Relaxed structures: Pm-3m NiAl(110) on Pnnm CrB4(100)

4 cells of NiAl(110) on 3 of CrB4(100), with [001] along [001]; the film is strained by +1.2% and −0.4% in the plane and +0.2% along its normal. The learned potential PET-MAD placed the film on the substrate, for up to three pairs of terminations. DFT then relaxed up to 6 Å on each side of the interface, with the rest of the substrate held and the rest of the film rigid, and the same atoms of each slab alone.

The interface (24 Al, 60 B, 15 Cr and 24 Ni atoms), relaxed in r2SCAN+rVV10:
123
Lattice="2.8451 0 0 0 16.3548 0 0 0 35.84" pbc="T T F"
Cr 1.425 2.754 6.59
Cr 1.425 8.205 6.59
Cr 1.425 13.657 6.59
B 1.423 0.821 7.444
B 1.423 6.272 7.444
B 1.423 11.724 7.444
B 1.422 4.541 7.548
B 1.422 9.992 7.548
B 1.422 15.444 7.548
B 0.002 1.781 7.735
B 0.002 7.233 7.735
B 0.002 12.684 7.735
B 0.002 3.562 7.975
B 0.002 9.014 7.975
B 0.002 14.466 7.975
Cr 0 0.028 8.924
Cr 0 5.479 8.924
Cr 0 10.931 8.924
B 0.001 1.976 9.745
B 0.001 7.428 9.745
B 0.001 12.88 9.745
B 0.001 3.682 9.896
B 0.001 9.134 9.896
B 0.001 14.585 9.896
B 1.424 0.978 10.196
B 1.424 6.429 10.196
B 1.424 11.881 10.196
B 1.422 4.711 10.471
B 1.422 10.163 10.471
B 1.422 15.615 10.471
Cr 1.423 2.726 11.249
Cr 1.423 8.177 11.249
Cr 1.423 13.629 11.249
B 1.423 0.717 12.017
B 1.423 6.169 12.017
B 1.423 11.621 12.017
B 1.423 4.47 12.31
B 1.423 9.921 12.31
B 1.423 15.373 12.31
B 0 1.744 12.542
B 0 7.195 12.542
B 0 12.647 12.542
B 0 3.443 12.835
B 0 8.895 12.835
B 0 14.346 12.835
Cr 0 0.006 13.587
Cr 0 5.458 13.635
Cr 0 10.906 13.615
B 0 2.016 14.339
B 0 7.481 14.37
B 0 12.907 14.353
B 0 14.615 14.635
B 0 3.711 14.671
B 0 9.195 14.722
B 1.423 0.996 14.821
B 1.423 6.449 14.899
B 1.423 11.884 14.918
B 1.423 4.721 15.215
B 1.423 10.205 15.22
B 1.423 15.661 15.163
Cr 1.422 2.677 15.95
Cr 1.423 13.635 15.911
Cr 1.423 8.171 16.007
B 1.422 0.677 16.637
B 1.423 6.146 16.738
B 1.424 11.639 16.735
B 1.423 15.364 16.928
B 1.423 4.385 17.064
B 0 1.584 17.239
B 0 7.164 17.264
B 0.001 12.701 17.325
B 1.423 9.935 17.426
B 0 14.436 17.401
B 0 3.3 17.5
B 0 8.85 17.464
Ni 0 5.38 18.186
Al 1.424 11.752 19.008
Al 1.426 15.982 18.976
Al 1.424 7.619 19.081
Ni 0.001 9.738 19.239
Ni 0.002 1.73 19.292
Ni 0.002 13.699 19.292
Al 1.424 3.642 19.351
Ni 0.003 15.875 21.009
Al 1.425 5.679 21.136
Ni 0.002 7.708 21.14
Ni 0.002 11.765 21.107
Al 1.425 1.555 21.241
Al 1.424 9.751 21.213
Al 1.425 13.833 21.219
Ni 0.002 3.628 21.302
Ni 0.002 1.562 23.224
Ni 0.002 5.669 23.159
Al 1.425 7.708 23.197
Ni 0.002 9.75 23.191
Al 1.425 11.794 23.185
Ni 0.002 13.838 23.214
Al 1.425 15.875 23.158
Al 1.425 3.623 23.258
Al 1.424 1.581 25.215
Ni 0.003 3.625 25.225
Al 1.424 5.67 25.215
Ni 0.003 7.714 25.225
Al 1.424 9.759 25.215
Ni 0.003 11.803 25.225
Al 1.424 13.847 25.215
Ni 0.003 15.892 25.225
Ni 0.002 1.581 27.195
Al 1.424 3.626 27.249
Ni 0.002 5.67 27.195
Al 1.424 7.714 27.249
Ni 0.002 9.758 27.195
Al 1.424 11.803 27.249
Ni 0.002 13.847 27.195
Al 1.424 15.892 27.249
Ni 0.002 3.628 29.175
Ni 0.002 7.717 29.175
Ni 0.002 11.805 29.175
Ni 0.002 15.894 29.175
Al 1.424 1.585 29.303
Al 1.424 5.674 29.303
Al 1.424 9.762 29.303
Al 1.424 13.851 29.303

The strained slab of Pm-3m NiAl(110) alone (24 Al and 24 Ni atoms), relaxed in r2SCAN+rVV10:
48
Lattice="2.8451 0 0 0 16.3548 0 0 0 24" pbc="T T F"
Al 1.426 3.629 6.891
Al 1.426 7.718 6.891
Al 1.426 11.807 6.891
Al 1.426 15.895 6.891
Ni 0.003 1.585 7.06
Ni 0.003 5.674 7.06
Ni 0.003 9.762 7.06
Ni 0.003 13.851 7.06
Al 1.426 1.584 8.976
Ni 0.003 3.629 8.993
Al 1.426 5.673 8.976
Ni 0.003 7.717 8.993
Al 1.426 9.762 8.976
Ni 0.003 11.806 8.993
Al 1.426 13.851 8.976
Ni 0.003 15.895 8.993
Ni 0.004 1.584 10.983
Al 1.426 3.629 10.996
Ni 0.004 5.673 10.983
Al 1.426 7.717 10.996
Ni 0.004 9.762 10.983
Al 1.426 11.806 10.996
Ni 0.004 13.851 10.983
Al 1.426 15.895 10.996
Al 1.426 1.585 13.004
Ni 0.004 3.629 13.013
Al 1.426 5.673 13.004
Ni 0.004 7.718 13.013
Al 1.426 9.762 13.004
Ni 0.004 11.806 13.013
Al 1.426 13.851 13.004
Ni 0.004 15.895 13.013
Ni 0.003 1.584 14.983
Al 1.425 3.629 15.037
Ni 0.003 5.673 14.983
Al 1.425 7.718 15.037
Ni 0.003 9.762 14.983
Al 1.425 11.807 15.037
Ni 0.003 13.851 14.983
Al 1.425 15.895 15.037
Ni 0.004 3.631 16.963
Ni 0.004 7.72 16.963
Ni 0.004 11.809 16.963
Ni 0.004 15.898 16.963
Al 1.426 1.588 17.092
Al 1.426 5.677 17.092
Al 1.426 9.766 17.092
Al 1.426 13.855 17.092

The interface (24 Al, 60 B, 15 Cr and 24 Ni atoms), relaxed in r2SCAN+rVV10:
123
Lattice="2.8451 0 0 0 16.3548 0 0 0 36" pbc="T T F"
B 1.422 4.138 6.536
B 1.422 9.59 6.536
B 1.422 15.042 6.536
B 2.844 3.291 6.819
B 2.844 8.743 6.819
B 2.844 14.194 6.819
Cr 2.844 5.406 7.354
Cr 2.844 10.858 7.354
Cr 2.844 16.31 7.354
B 0 2.039 8.138
B 0 7.491 8.138
B 0 12.943 8.138
B 0.001 3.728 8.533
B 0.001 9.18 8.533
B 0.001 14.631 8.533
B 1.423 1.048 8.578
B 1.423 6.5 8.578
B 1.423 11.952 8.578
B 1.421 4.769 8.989
B 1.421 10.221 8.989
B 1.421 15.672 8.989
Cr 1.421 2.729 9.812
Cr 1.421 8.181 9.812
Cr 1.421 13.632 9.812
B 1.423 0.719 10.501
B 1.423 6.171 10.501
B 1.423 11.622 10.501
B 1.423 4.478 10.829
B 1.423 9.93 10.829
B 1.423 15.381 10.829
B 0 1.744 11.051
B 0 7.195 11.051
B 0 12.647 11.051
B 0 3.443 11.343
B 0 8.895 11.343
B 0 14.346 11.343
Cr 0 0 12.111
Cr 0 5.452 12.111
Cr 0 10.903 12.111
B 0 2.009 12.879
B 0 7.46 12.879
B 0 12.912 12.879
B 0 3.716 13.235
B 0 9.168 13.157
B 0 14.609 13.162
B 1.423 6.42 13.404
B 1.423 11.873 13.374
B 1.423 0.979 13.457
B 1.423 10.19 13.69
B 1.423 15.621 13.683
B 1.423 4.738 13.775
Cr 1.423 8.19 14.376
Cr 1.423 13.608 14.397
Cr 1.423 2.736 14.537
B 1.423 11.598 15.218
B 1.422 0.702 15.302
B 1.423 6.157 15.252
B 0 7.215 15.645
B 1.423 9.908 15.575
B 1.422 15.303 15.559
B 0 12.603 15.662
B 1.423 4.474 15.759
B 0 1.748 15.881
B 0 8.914 15.913
B 0 14.283 15.963
B 0 3.45 16.217
Cr 0 16.268 16.827
Cr 0 10.929 16.874
Cr 0 5.656 16.962
B 0 7.812 17.24
B 0 13.065 17.349
B 0 1.984 17.684
B 1.422 0.895 17.901
B 1.423 7.118 17.851
B 1.423 12.126 17.892
Ni 1.423 14.251 18.295
Al 0 4.054 19.049
Al 0 8.366 19.269
Ni 1.423 10.552 19.31
Ni 1.423 2.128 19.351
Ni 1.423 5.969 19.396
Al 0 16.254 19.402
Al 0 12.514 19.542
Ni 1.423 4.12 21.241
Ni 1.423 8.264 21.234
Al 0 6.194 21.341
Al 0 10.315 21.327
Ni 1.423 0.117 21.361
Al 0 2.13 21.366
Al 0 14.429 21.418
Ni 1.423 12.374 21.471
Al 0 4.182 23.331
Al 0 8.254 23.325
Ni 1.423 10.303 23.347
Al 0 0.102 23.385
Ni 1.423 2.152 23.351
Ni 1.423 6.212 23.361
Al 0 12.343 23.424
Ni 1.423 14.396 23.39
Ni 1.423 0.086 25.391
Al 0 2.13 25.382
Ni 1.423 4.174 25.391
Al 0 6.219 25.382
Ni 1.423 8.263 25.391
Al 0 10.307 25.382
Ni 1.423 12.352 25.391
Al 0 14.396 25.382
Al 2.845 0.086 27.416
Ni 1.422 2.13 27.361
Al 2.845 4.175 27.416
Ni 1.422 6.218 27.361
Al 2.845 8.263 27.416
Ni 1.422 10.307 27.361
Al 2.845 12.352 27.416
Ni 1.422 14.396 27.361
Ni 1.423 0.088 29.341
Ni 1.423 4.177 29.341
Ni 1.423 8.265 29.341
Ni 1.423 12.354 29.341
Al 0 2.134 29.47
Al 0 6.222 29.47
Al 0 10.311 29.47
Al 0 14.4 29.47

The interface (24 Al, 60 B, 15 Cr and 24 Ni atoms), relaxed in r2SCAN+rVV10:
123
Lattice="2.8451 0 0 0 16.3548 0 0 0 35.84" pbc="T T F"
B 1.421 0.831 6.631
B 1.421 6.283 6.631
B 1.421 11.735 6.631
B 2.842 1.748 6.713
B 2.842 7.199 6.713
B 2.842 12.651 6.713
B 1.42 4.333 6.889
B 1.42 9.785 6.889
B 1.42 15.236 6.889
B 2.841 3.399 7.126
B 2.841 8.851 7.126
B 2.841 14.303 7.126
Cr 2.844 5.439 7.859
Cr 2.844 10.89 7.859
Cr 2.844 16.342 7.859
B 0 2.029 8.64
B 0 7.48 8.64
B 0 12.932 8.64
B 0.001 3.711 8.985
B 0.001 9.163 8.985
B 0.001 14.614 8.985
B 1.422 0.999 9.189
B 1.422 6.451 9.189
B 1.422 11.902 9.189
B 1.421 4.73 9.503
B 1.421 10.182 9.503
B 1.421 15.633 9.503
Cr 1.421 2.728 10.254
Cr 1.421 8.179 10.254
Cr 1.421 13.631 10.254
B 1.423 0.717 11.023
B 1.423 6.169 11.023
B 1.423 11.621 11.023
B 1.423 4.47 11.316
B 1.423 9.921 11.316
B 1.423 15.373 11.316
B 0 1.744 11.547
B 0 7.195 11.547
B 0 12.647 11.547
B 0 3.443 11.84
B 0 8.895 11.84
B 0 14.346 11.84
Cr 0 0 12.608
Cr 0 5.452 12.608
Cr 0 10.903 12.608
B 2.838 1.999 13.397
B 0.008 7.443 13.383
B 0 12.892 13.399
B 2.843 3.705 13.686
B 0.011 9.146 13.658
B 2.838 14.599 13.671
B 1.411 0.977 13.954
B 1.431 6.422 13.954
B 1.426 11.865 13.972
B 1.433 10.147 14.136
B 1.425 4.715 14.179
B 1.412 15.614 14.152
Cr 1.438 8.197 14.911
Cr 1.418 13.646 14.942
Cr 1.417 2.742 14.954
B 1.383 0.796 15.821
B 1.439 6.255 15.816
B 1.436 11.718 15.869
B 1.444 9.962 16.02
B 1.382 15.416 16.026
B 1.438 4.506 16.085
B 2.799 1.78 16.338
B 0.024 7.259 16.339
B 0.023 8.989 16.425
B 0.012 12.71 16.378
B 2.804 14.454 16.422
B 0.014 3.528 16.503
Cr 0.033 10.876 17.245
Cr 2.822 16.335 17.248
Cr 0.025 5.469 17.256
Ni 0.149 8.123 18.363
Al 2.177 2.003 18.786
Al 2.172 14.328 18.826
Ni 0.688 3.992 19.025
Ni 0.697 12.316 19.034
Al 1.659 6.271 19.187
Al 1.651 10.005 19.158
Ni 0.852 0 19.308
Ni 0.696 2.035 20.983
Al 2.059 4.058 21.029
Al 2.062 12.237 21.033
Ni 0.7 14.268 20.984
Al 1.988 8.15 21.087
Ni 0.518 6.112 21.214
Ni 0.526 10.186 21.204
Al 2.176 16.326 21.205
Al 2.069 2.02 23.079
Ni 0.615 4.038 23.076
Ni 0.583 8.147 23.125
Ni 0.617 12.254 23.079
Al 2.07 14.274 23.08
Al 1.998 6.089 23.156
Al 2.001 10.204 23.151
Ni 0.67 16.323 23.158
Ni 0.619 2.013 25.136
Al 2.041 4.058 25.127
Ni 0.619 6.102 25.136
Al 2.041 8.147 25.127
Ni 0.619 10.191 25.136
Al 2.041 12.235 25.127
Ni 0.619 14.279 25.136
Al 2.041 16.324 25.127
Ni 0.618 4.057 27.106
Ni 0.618 8.146 27.106
Ni 0.618 12.235 27.106
Ni 0.618 16.324 27.106
Al 2.041 2.014 27.16
Al 2.041 6.102 27.16
Al 2.041 10.191 27.16
Al 2.041 14.28 27.16
Ni 0.619 2.016 29.086
Ni 0.619 6.105 29.086
Ni 0.619 10.193 29.086
Ni 0.619 14.282 29.086
Al 2.041 4.061 29.215
Al 2.041 8.15 29.215
Al 2.041 12.239 29.215
Al 2.041 16.328 29.215
